Relaxed structures from a DFT study of SnCl4 adsorbed on hydroxylated monoclinic HfO2(-111), with 2.3 terminal OH and 2.3 bridging OH per nm²

They can include metastable forms and reference structures, such as a clean host or a free molecule. Learned potentials proposed many of the starting structures, and made any amorphous part.

A slab (Cl4H12Hf36O78Sn), relaxed in r2SCAN+rVV10 with the first 45 atoms held:
131
Lattice="11.8704 0 0 -4.9449 11.0328 0 0 0 32" pbc="T T F"
H 5.751 0.775 5.004
H 0.148 4.439 5
H 6.411 8.122 5.001
O 6.536 0.742 5.556
O 0.933 4.409 5.553
O 7.196 8.091 5.554
H 7.313 2.317 5.789
H 1.708 5.995 5.787
H -3.897 9.674 5.787
O 7.827 3.063 6.194
O 2.221 6.74 6.193
O -3.384 10.418 6.194
O 10.59 0.437 6.717
O 4.985 4.115 6.717
O -0.62 7.793 6.717
O 4.18 0.523 6.891
O -1.425 4.201 6.891
O 4.84 7.878 6.891
O 1.743 1.992 7.309
Hf 9.5 2.307 7.263
O 8.008 5.67 7.308
Hf 3.895 5.984 7.263
O 2.403 9.348 7.307
Hf -1.71 9.662 7.263
Hf 6.26 0.164 7.485
O 8.253 0.694 7.528
Hf 3.756 2.563 7.468
Hf 0.655 3.841 7.484
O 2.648 4.372 7.528
Hf -1.849 6.241 7.467
Hf 6.92 7.519 7.484
O -2.957 8.05 7.527
Hf 4.416 9.918 7.467
Hf 0.508 0.409 7.787
Hf 6.774 4.087 7.787
Hf 1.168 7.764 7.787
O 5.817 2.115 8.188
O 0.213 5.793 8.187
O 6.478 9.47 8.187
O -0.555 2.245 8.378
O 5.71 5.923 8.378
O 0.104 9.6 8.378
O 8.502 3.201 8.729
O 2.897 6.879 8.728
O -2.708 10.556 8.728
O 3.698 2.773 9.436
O -1.905 6.432 9.43
O 4.359 10.117 9.436
O 6.611 0.148 9.791
O 1.013 3.826 9.791
O 7.272 7.515 9.794
O 0.204 0.293 9.939
O 6.468 3.982 9.945
O 0.863 7.652 9.935
Hf 5.489 1.988 10.307
Hf -0.102 5.646 10.291
Hf 6.141 9.335 10.293
Hf 0.388 9.63 10.542
O 4.221 0.413 10.603
Hf -0.268 2.279 10.553
O -1.376 4.088 10.62
Hf 5.994 5.963 10.585
O 4.882 7.77 10.616
O 9.627 1.674 10.671
Hf 8.512 3.486 10.748
O 4.03 5.363 10.703
O -1.602 9.037 10.664
Hf -2.694 10.865 10.739
Hf 2.909 7.175 10.755
Hf 8.355 0.121 10.986
Hf 2.767 3.79 11.001
Hf -2.844 7.463 10.964
O 1.759 1.795 11.349
O 8.045 5.466 11.34
O 2.418 9.15 11.35
O 7.239 1.956 11.502
O 1.644 5.631 11.505
O -3.986 9.31 11.537
O -1.046 6.691 11.823
O 4.54 2.989 11.86
O 5.218 10.344 11.863
O -0.3 2.518 12.587
O 6.036 6.28 12.619
O 0.343 9.862 12.572
O 8.803 3.522 12.925
O 3.207 7.23 12.945
O -2.41 10.877 12.886
O 2.398 3.626 13.09
O -3.177 7.342 13.062
O 3.069 11.028 13.057
Hf 1.459 1.683 13.512
Hf 7.756 5.343 13.474
Hf 2.112 9.049 13.505
O 5.59 1.369 13.725
O 0 5.059 13.709
Hf -3.615 9.297 13.688
Hf 7.583 1.914 13.826
Hf 1.997 5.594 13.796
Hf -1.088 6.891 13.778
Hf 5.145 10.589 13.823
Hf 4.476 3.189 13.854
O 6.283 8.737 13.884
O 0.261 0.072 14.03
O 6.511 3.761 14.002
O 0.904 7.442 13.999
Hf -0.605 10.824 14.044
Hf -1.263 3.477 14.056
Hf 4.955 7.178 14.12
O 4.084 5.212 14.24
O 9.663 1.558 14.395
O -1.625 8.934 14.434
O -2.308 5.383 14.506
O 3.905 9.083 14.527
O 3.239 1.612 14.569
O 0.415 2.713 15.1
O 1.041 10.039 15.086
O 6.77 6.28 15.163
H 0.941 3.454 15.506
H 1.58 10.791 15.494
O 7.277 1.149 15.681
O 1.731 4.99 15.702
H 7.518 7.721 15.735
O 8.014 8.579 15.815
H -3.001 8.393 16.221
H 7.963 1.235 16.348
H 2.477 5.004 16.308
Cl 4.392 6.965 16.69
Cl 4.776 3.423 16.75
Cl 8.281 3.881 16.831
Sn 6.302 5.243 16.791
Cl 6.786 6.136 18.879

A slab (Cl4H12Hf36O78Sn), relaxed in r2SCAN+rVV10 with the first 45 atoms held:
131
Lattice="11.8704 0 0 -4.9449 11.0328 0 0 0 32" pbc="T T F"
H 5.751 0.775 5.004
H 0.148 4.439 5
H 6.411 8.122 5.001
O 6.536 0.742 5.556
O 0.933 4.409 5.553
O 7.196 8.091 5.554
H 7.313 2.317 5.789
H 1.708 5.995 5.787
H -3.897 9.674 5.787
O 7.827 3.063 6.194
O 2.221 6.74 6.193
O -3.384 10.418 6.194
O 10.59 0.437 6.717
O 4.985 4.115 6.717
O -0.62 7.793 6.717
O 4.18 0.523 6.891
O -1.425 4.201 6.891
O 4.84 7.878 6.891
O 1.743 1.992 7.309
Hf 9.5 2.307 7.263
O 8.008 5.67 7.308
Hf 3.895 5.984 7.263
O 2.403 9.348 7.307
Hf -1.71 9.662 7.263
Hf 6.26 0.164 7.485
O 8.253 0.694 7.528
Hf 3.756 2.563 7.468
Hf 0.655 3.841 7.484
O 2.648 4.372 7.528
Hf -1.849 6.241 7.467
Hf 6.92 7.519 7.484
O -2.957 8.05 7.527
Hf 4.416 9.918 7.467
Hf 0.508 0.409 7.787
Hf 6.774 4.087 7.787
Hf 1.168 7.764 7.787
O 5.817 2.115 8.188
O 0.213 5.793 8.187
O 6.478 9.47 8.187
O -0.555 2.245 8.378
O 5.71 5.923 8.378
O 0.104 9.6 8.378
O 8.502 3.201 8.729
O 2.897 6.879 8.728
O -2.708 10.556 8.728
O 3.699 2.762 9.437
O -1.907 6.451 9.435
O 4.36 10.109 9.43
O 6.612 0.16 9.794
O 1.006 3.826 9.792
O 7.279 7.503 9.791
O 0.203 0.297 9.935
O 6.47 3.972 9.939
O 0.863 7.66 9.945
Hf 5.481 1.981 10.293
Hf -0.116 5.665 10.306
Hf 6.164 9.324 10.29
Hf -0.272 2.275 10.542
O 4.222 0.415 10.615
O -1.384 4.091 10.602
Hf 5.998 5.957 10.553
O 4.889 7.766 10.62
Hf 0.389 9.64 10.585
O 9.609 1.682 10.665
Hf 8.516 3.51 10.739
O 4.023 5.352 10.671
Hf 2.908 7.163 10.748
O -1.575 9.041 10.703
Hf -2.696 10.853 10.755
Hf 8.366 0.108 10.964
Hf 2.75 3.799 10.987
Hf -2.838 7.468 11.001
O 1.759 1.795 11.35
O 8.025 5.473 11.349
O 2.44 9.144 11.339
O 7.224 1.955 11.537
O 1.634 5.635 11.501
O -3.96 9.309 11.504
O 5.22 10.368 11.822
O 4.558 2.989 11.864
O -1.065 6.665 11.859
O -0.316 2.508 12.572
O 5.966 6.197 12.587
O 0.432 9.96 12.618
O 8.802 3.522 12.886
O 3.199 7.2 12.925
O -2.397 10.908 12.944
O 2.409 3.673 13.058
O -3.206 7.304 13.09
O 3.09 11.02 13.062
Hf 1.453 1.694 13.505
Hf 7.725 5.361 13.511
Hf 2.152 9.021 13.474
Hf 7.597 1.943 13.687
O -0.015 5.047 13.726
O 6.267 8.737 13.71
Hf 4.485 3.235 13.824
Hf 1.979 5.592 13.827
Hf -3.607 9.272 13.796
Hf 5.178 10.569 13.777
O 5.624 1.383 13.886
Hf -1.129 6.867 13.854
O 0.245 0.088 13.999
Hf -1.264 3.469 14.044
O 6.527 3.751 14.029
O 0.906 7.439 14
Hf 5.003 7.155 14.056
Hf -0.649 10.855 14.12
O -1.52 8.89 14.239
O 9.586 1.58 14.434
O 4.06 5.236 14.395
O 3.246 1.728 14.527
O 3.959 9.062 14.505
O -2.366 5.29 14.568
O 0.382 2.683 15.087
O 6.682 6.392 15.1
O 1.166 9.957 15.161
H 0.92 3.435 15.495
H 7.209 7.132 15.506
H 6.862 0.375 15.741
O 1.674 4.827 15.682
O -3.872 8.671 15.703
O 7.358 1.231 15.818
H 8.215 1.042 16.219
H 2.36 4.913 16.348
H -3.126 8.69 16.31
Cl -0.826 7.101 16.75
Cl -1.211 10.642 16.692
Cl 2.679 7.558 16.826
Sn 0.699 8.92 16.789
Cl 1.186 9.81 18.878

A slab (Cl4H12Hf36O78Sn), relaxed in r2SCAN+rVV10 with the first 45 atoms held:
131
Lattice="11.8704 0 0 -4.9449 11.0328 0 0 0 32" pbc="T T F"
H 5.751 0.775 5.004
H 0.148 4.439 5
H 6.411 8.122 5.001
O 6.536 0.742 5.556
O 0.933 4.409 5.553
O 7.196 8.091 5.554
H 7.313 2.317 5.789
H 1.708 5.995 5.787
H -3.897 9.674 5.787
O 7.827 3.063 6.194
O 2.221 6.74 6.193
O -3.384 10.418 6.194
O 10.59 0.437 6.717
O 4.985 4.115 6.717
O -0.62 7.793 6.717
O 4.18 0.523 6.891
O -1.425 4.201 6.891
O 4.84 7.878 6.891
O 1.743 1.992 7.309
Hf 9.5 2.307 7.263
O 8.008 5.67 7.308
Hf 3.895 5.984 7.263
O 2.403 9.348 7.307
Hf -1.71 9.662 7.263
Hf 6.26 0.164 7.485
O 8.253 0.694 7.528
Hf 3.756 2.563 7.468
Hf 0.655 3.841 7.484
O 2.648 4.372 7.528
Hf -1.849 6.241 7.467
Hf 6.92 7.519 7.484
O -2.957 8.05 7.527
Hf 4.416 9.918 7.467
Hf 0.508 0.409 7.787
Hf 6.774 4.087 7.787
Hf 1.168 7.764 7.787
O 5.817 2.115 8.188
O 0.213 5.793 8.187
O 6.478 9.47 8.187
O -0.555 2.245 8.378
O 5.71 5.923 8.378
O 0.104 9.6 8.378
O 8.502 3.201 8.729
O 2.897 6.879 8.728
O -2.708 10.556 8.728
O 3.703 2.79 9.434
O -1.889 6.468 9.441
O 4.364 10.134 9.425
O 6.614 0.152 9.771
O 1.014 3.858 9.798
O 7.288 7.492 9.799
O 0.201 0.309 9.944
O 6.468 3.98 9.941
O 0.868 7.647 9.95
Hf 5.491 1.979 10.291
Hf -0.123 5.666 10.315
Hf 6.159 9.333 10.29
O -1.396 4.088 10.544
Hf 6 5.958 10.546
Hf 0.396 9.637 10.54
O 4.216 0.417 10.568
Hf -0.272 2.308 10.564
O 4.883 7.768 10.579
O 9.645 1.683 10.725
O 4.01 5.367 10.687
Hf 2.912 7.186 10.745
O -1.565 9.022 10.719
Hf -2.699 10.853 10.739
Hf 8.515 3.49 10.762
Hf 8.357 0.122 10.972
Hf 2.758 3.803 10.987
Hf -2.827 7.452 11.01
O 1.755 1.819 11.319
O 2.442 9.159 11.334
O 8.041 5.461 11.36
O 7.229 1.947 11.49
O -3.962 9.303 11.483
O 1.626 5.631 11.577
O 5.185 10.33 11.825
O 4.533 2.995 11.856
O -1.065 6.553 11.923
O 0.431 9.999 12.541
O -0.217 2.772 12.611
O 5.988 6.228 12.57
O 8.814 3.484 12.937
O 3.261 7.236 12.902
O -2.383 10.918 12.87
O 2.43 3.698 13.113
O -3.188 7.357 13.095
O 3.096 11.03 13.071
Hf 1.504 1.69 13.45
Hf 7.759 5.354 13.488
Hf 2.141 9.07 13.486
O 5.61 1.424 13.745
O 0.879 7.473 13.704
O 6.258 8.755 13.712
Hf -3.621 9.318 13.747
O 0.228 0.093 13.803
Hf 7.594 1.936 13.81
Hf 4.505 3.218 13.822
Hf 2.091 5.675 13.754
Hf 5.15 10.569 13.783
Hf -1.122 7.001 13.922
O 6.51 3.792 14
Hf 5.047 7.183 14.044
Hf -0.585 10.867 14.009
Hf -1.274 3.413 14.199
O -1.551 8.995 14.279
O 9.676 1.559 14.396
O -2.275 5.318 14.394
O 4.05 5.254 14.39
O 3.273 1.654 14.536
O 0.227 5.108 14.603
O 3.934 9.035 14.56
O 0.42 2.421 15.032
O 6.722 6.408 15.088
O 1.071 10.057 15.07
H 7.231 7.158 15.49
H 1.588 10.774 15.52
O 7.321 1.339 15.724
O -3.901 8.79 15.683
H 0.836 2.534 15.902
O 2.149 6.347 15.861
H 8.065 1.343 16.332
H 2.945 6.022 16.303
H -3.16 8.741 16.294
Cl -0.931 7.27 16.531
Sn 0.545 5.32 16.74
Cl -1.406 3.78 16.911
Cl 2.206 3.554 17.055
Cl 0.792 5.905 18.997

A slab (Cl4H12Hf36O78Sn), relaxed in r2SCAN+rVV10 with the first 45 atoms held:
131
Lattice="11.8704 0 0 -4.9449 11.0328 0 0 0 32" pbc="T T F"
H 5.751 0.775 5.004
H 0.148 4.439 5
H 6.411 8.122 5.001
O 6.536 0.742 5.556
O 0.933 4.409 5.553
O 7.196 8.091 5.554
H 7.313 2.317 5.789
H 1.708 5.995 5.787
H -3.897 9.674 5.787
O 7.827 3.063 6.194
O 2.221 6.74 6.193
O -3.384 10.418 6.194
O 10.59 0.437 6.717
O 4.985 4.115 6.717
O -0.62 7.793 6.717
O 4.18 0.523 6.891
O -1.425 4.201 6.891
O 4.84 7.878 6.891
O 1.743 1.992 7.309
Hf 9.5 2.307 7.263
O 8.008 5.67 7.308
Hf 3.895 5.984 7.263
O 2.403 9.348 7.307
Hf -1.71 9.662 7.263
Hf 6.26 0.164 7.485
O 8.253 0.694 7.528
Hf 3.756 2.563 7.468
Hf 0.655 3.841 7.484
O 2.648 4.372 7.528
Hf -1.849 6.241 7.467
Hf 6.92 7.519 7.484
O -2.957 8.05 7.527
Hf 4.416 9.918 7.467
Hf 0.508 0.409 7.787
Hf 6.774 4.087 7.787
Hf 1.168 7.764 7.787
O 5.817 2.115 8.188
O 0.213 5.793 8.187
O 6.478 9.47 8.187
O -0.555 2.245 8.378
O 5.71 5.923 8.378
O 0.104 9.6 8.378
O 8.502 3.201 8.729
O 2.897 6.879 8.728
O -2.708 10.556 8.728
O 3.701 2.781 9.425
O -1.898 6.471 9.434
O 4.371 10.146 9.431
O 6.612 0.145 9.79
O 1.015 3.816 9.785
O 7.291 7.525 9.79
O 0.209 0.295 9.947
O 6.47 3.986 9.945
O 0.861 7.667 9.943
Hf 5.493 1.977 10.285
Hf -0.109 5.654 10.288
Hf 6.154 9.334 10.287
Hf 6.002 5.975 10.545
O 4.873 7.769 10.532
O 4.218 0.405 10.583
Hf -0.271 2.28 10.552
O -1.384 4.087 10.553
Hf 0.389 9.645 10.587
O 9.638 1.67 10.702
Hf 8.513 3.499 10.743
O 4.044 5.358 10.734
Hf 2.903 7.18 10.747
O -1.581 9.033 10.713
Hf -2.686 10.843 10.757
Hf 8.356 0.12 10.989
Hf 2.752 3.806 10.979
Hf -2.842 7.472 10.999
O 8.053 5.491 11.339
O 2.42 9.165 11.342
O 1.78 1.775 11.362
O 7.237 1.946 11.488
O 1.63 5.642 11.478
O -3.98 9.319 11.553
O 4.49 2.904 11.83
O -1.063 6.63 11.858
O 5.18 10.27 11.858
O 6.083 6.45 12.546
O -0.247 2.633 12.572
O 0.378 9.97 12.642
O 8.889 3.511 12.857
O 3.24 7.226 12.901
O -2.31 10.832 12.993
O 8.035 0.016 13.098
O 2.418 3.711 13.069
O -3.111 7.407 13.119
Hf 1.497 1.71 13.475
O 6.48 3.833 13.522
Hf 7.764 5.369 13.464
Hf 2.156 9.046 13.475
O 0.238 0.139 13.814
Hf 7.664 2.025 13.777
Hf 4.512 3.283 13.763
Hf 2.031 5.642 13.825
Hf -1.07 6.832 13.823
Hf -3.601 9.343 13.793
Hf 5.154 10.573 13.803
O 0.033 5.062 13.867
O 0.907 7.46 13.886
O 5.691 1.468 14.006
O 6.343 8.797 14.019
Hf -1.264 3.458 14.073
Hf 5.032 7.165 14.055
Hf -0.522 10.967 14.197
O 4.133 5.256 14.29
O 9.717 1.505 14.369
O 3.276 1.755 14.469
O -2.32 5.302 14.477
O 3.946 9.001 14.548
O -1.604 8.806 14.751
O 0.445 2.658 15.12
O 6.665 6.244 15.058
O 1.201 10.002 15.067
O 7.798 2.895 15.578
H 0.982 3.306 15.605
O 1.966 5.431 15.792
H 7.177 6.476 15.854
H 1.134 9.558 15.926
O -3.623 9.65 15.909
H 8.293 2.52 16.309
H 1.266 5.775 16.357
H -4.308 10.04 16.46
Cl 4.023 0.115 16.755
Sn -1.944 8.867 16.877
Cl -2.948 6.697 17.082
Cl 0.234 7.901 17.264
Cl -2.718 9.508 19.007

A slab (Cl4H12Hf36O78Sn), relaxed in r2SCAN+rVV10 with the first 45 atoms held:
131
Lattice="11.8704 0 0 -4.9449 11.0328 0 0 0 32" pbc="T T F"
H 5.751 0.775 5.004
H 0.148 4.439 5
H 6.411 8.122 5.001
O 6.536 0.742 5.556
O 0.933 4.409 5.553
O 7.196 8.091 5.554
H 7.313 2.317 5.789
H 1.708 5.995 5.787
H -3.897 9.674 5.787
O 7.827 3.063 6.194
O 2.221 6.74 6.193
O -3.384 10.418 6.194
O 10.59 0.437 6.717
O 4.985 4.115 6.717
O -0.62 7.793 6.717
O 4.18 0.523 6.891
O -1.425 4.201 6.891
O 4.84 7.878 6.891
O 1.743 1.992 7.309
Hf 9.5 2.307 7.263
O 8.008 5.67 7.308
Hf 3.895 5.984 7.263
O 2.403 9.348 7.307
Hf -1.71 9.662 7.263
Hf 6.26 0.164 7.485
O 8.253 0.694 7.528
Hf 3.756 2.563 7.468
Hf 0.655 3.841 7.484
O 2.648 4.372 7.528
Hf -1.849 6.241 7.467
Hf 6.92 7.519 7.484
O -2.957 8.05 7.527
Hf 4.416 9.918 7.467
Hf 0.508 0.409 7.787
Hf 6.774 4.087 7.787
Hf 1.168 7.764 7.787
O 5.817 2.115 8.188
O 0.213 5.793 8.187
O 6.478 9.47 8.187
O -0.555 2.245 8.378
O 5.71 5.923 8.378
O 0.104 9.6 8.378
O 8.502 3.201 8.729
O 2.897 6.879 8.728
O -2.708 10.556 8.728
O 3.703 2.778 9.425
O -1.903 6.463 9.43
O 4.376 10.147 9.442
O 6.628 0.136 9.802
O 1.009 3.829 9.769
O 7.279 7.542 9.8
O 6.464 3.984 9.942
O 0.862 7.66 9.943
O 0.209 0.29 9.952
Hf 5.501 1.979 10.289
Hf -0.112 5.653 10.287
Hf 6.136 9.346 10.314
Hf -0.265 2.282 10.542
O 4.868 7.767 10.541
O 4.223 0.413 10.571
O -1.389 4.093 10.566
Hf 5.992 5.984 10.561
Hf 0.393 9.637 10.558
O 9.645 1.665 10.721
Hf 8.511 3.497 10.742
O 4.039 5.362 10.723
O -1.598 9.046 10.694
Hf -2.687 10.872 10.742
Hf 2.909 7.169 10.764
Hf 8.38 0.099 11.014
Hf 2.752 3.802 10.969
Hf -2.846 7.471 10.978
O 1.781 1.808 11.332
O 8.018 5.491 11.314
O 2.434 9.141 11.366
O 7.247 1.948 11.487
O 1.622 5.625 11.486
O -3.975 9.311 11.591
O 4.526 2.974 11.82
O -1.076 6.665 11.846
O 5.196 10.231 11.922
O -0.23 2.65 12.542
O 6.042 6.445 12.603
O 0.385 9.92 12.585
O 8.828 3.56 12.876
O 3.204 7.158 12.936
O -2.335 10.929 12.9
O 8.028 0.005 13.103
O 2.435 3.681 13.065
O -3.194 7.363 13.094
Hf 1.484 1.721 13.488
Hf 7.762 5.372 13.457
Hf 2.158 9.033 13.492
O 0.211 0.122 13.649
O 5.599 1.393 13.722
O 0.006 5.099 13.742
Hf -3.509 9.351 13.702
Hf 7.585 1.963 13.758
Hf 4.494 3.215 13.776
O 6.492 3.774 13.811
Hf 1.984 5.616 13.807
Hf -1.106 6.896 13.808
Hf 5.152 10.688 13.918
Hf -1.247 3.516 14.009
O 0.903 7.471 13.995
Hf -0.571 10.858 14.079
Hf 4.998 7.066 14.207
O 9.662 1.639 14.3
O -1.567 8.905 14.32
O 4.075 5.237 14.393
O 4.024 8.988 14.368
O 3.284 1.705 14.547
O -2.333 5.343 14.546
O 6.548 8.845 14.652
O 6.709 6.12 15.043
O 0.408 2.703 15.071
O 1.122 10.076 15.098
H 0.929 3.415 15.521
H 1.626 10.824 15.506
O 7.305 1.444 15.695
O 1.72 5.021 15.723
H 7.255 6.495 15.789
Cl -3.198 10.546 16.175
H 8.044 1.407 16.307
H 2.471 5.029 16.323
O 8.099 7.508 16.608
Cl 5.272 10.925 16.594
Sn 6.742 8.987 16.765
Cl 4.777 7.441 16.876
H 8.463 7.306 17.478
Cl 6.997 9.208 19.089
